Relaxed structures: Im-3m V(100) on Fm-3m PmPo(100)

5 cells of V(100) on 2 of PmPo(100), with [012] along [001]; the film is strained by −3.4% and −3.4% in the plane and +3.4% along its normal. The learned potential PET-MAD placed the film on the substrate, for up to three pairs of terminations. DFT then relaxed up to 6 Å on each side of the interface, with the rest of the substrate held and the rest of the film rigid, and the same atoms of each slab alone.

The interface (Pm8Po8V40), relaxed in r2SCAN+rVV10:
56
Lattice="4.5509 4.5509 0 -4.5509 4.5509 0 0 0 38.4" pbc="T T F"
Po -4.538 4.548 7.516
Po 0.013 4.548 7.516
Pm -2.257 2.276 8.121
Pm -2.257 6.827 8.121
Pm -4.54 4.553 11.002
Pm 0.011 4.553 11.002
Po -2.269 2.277 11.264
Po -2.269 6.828 11.264
Po 0.032 4.548 14.238
Po 4.472 4.571 14.385
Pm -2.28 6.759 14.518
Pm -2.319 2.36 14.693
Pm -0.355 4.761 17.472
Po 2.041 2.583 17.594
Po 2.55 6.465 17.861
Pm -4.115 4.27 18.007
V 0.403 2.915 20.097
V -1.563 6.43 20.127
V -2.022 3.756 20.207
V 0.887 5.812 20.189
V 3.393 4.951 20.28
V 1.082 1.084 21.541
V 0.203 7.64 21.593
V -1.651 2.067 21.805
V 1.996 3.835 21.756
V -0.652 4.812 21.823
V -2.537 3.937 23.229
V 3.828 4.787 23.226
V -1.623 6.633 23.24
V 0.221 2.951 23.267
V 1.077 5.752 23.291
V 1.085 1.175 24.803
V -1.645 2.09 24.8
V 1.994 3.883 24.813
V -0.721 4.853 24.796
V 0.19 7.572 24.805
V 0.177 3.005 26.331
V -2.554 3.915 26.331
V 3.817 4.825 26.331
V 1.087 5.735 26.331
V -1.644 6.646 26.331
V 1.085 1.182 27.899
V -1.645 2.093 27.899
V 1.996 3.913 27.899
V -0.735 4.823 27.899
V 0.175 7.554 27.899
V 0.174 2.999 29.43
V -2.556 3.909 29.43
V 3.815 4.82 29.43
V 1.085 5.73 29.43
V -1.646 6.64 29.43
V 1.081 1.174 30.844
V -1.65 2.084 30.844
V 1.991 3.904 30.844
V -0.74 4.814 30.844
V 0.17 7.545 30.844

The strained slab of Im-3m V(100) alone (V40), relaxed in r2SCAN+rVV10:
40
Lattice="4.5509 4.5509 0 -4.5509 4.5509 0 0 0 24" pbc="T T F"
V 0.189 2.992 6.732
V -2.542 3.902 6.732
V 3.829 4.813 6.732
V 1.099 5.723 6.732
V -1.632 6.633 6.732
V 1.103 1.178 8.131
V -1.628 2.088 8.131
V 2.013 3.908 8.131
V -0.718 4.819 8.131
V 0.193 7.549 8.131
V 0.195 3.001 9.651
V -2.536 3.911 9.651
V 3.835 4.821 9.651
V 1.105 5.731 9.651
V -1.626 6.642 9.651
V 1.106 1.183 11.231
V -1.624 2.094 11.231
V 2.016 3.914 11.231
V -0.714 4.824 11.231
V 0.196 7.554 11.231
V 0.197 3.004 12.749
V -2.534 3.915 12.749
V 3.837 4.825 12.749
V 1.107 5.735 12.749
V -1.624 6.645 12.749
V 1.105 1.182 14.317
V -1.625 2.092 14.317
V 2.016 3.913 14.317
V -0.715 4.823 14.317
V 0.195 7.553 14.317
V 0.194 2.999 15.848
V -2.536 3.909 15.848
V 3.835 4.819 15.848
V 1.105 5.729 15.848
V -1.626 6.639 15.848
V 1.101 1.173 17.262
V -1.63 2.083 17.262
V 2.011 3.904 17.262
V -0.72 4.814 17.262
V 0.19 7.544 17.262
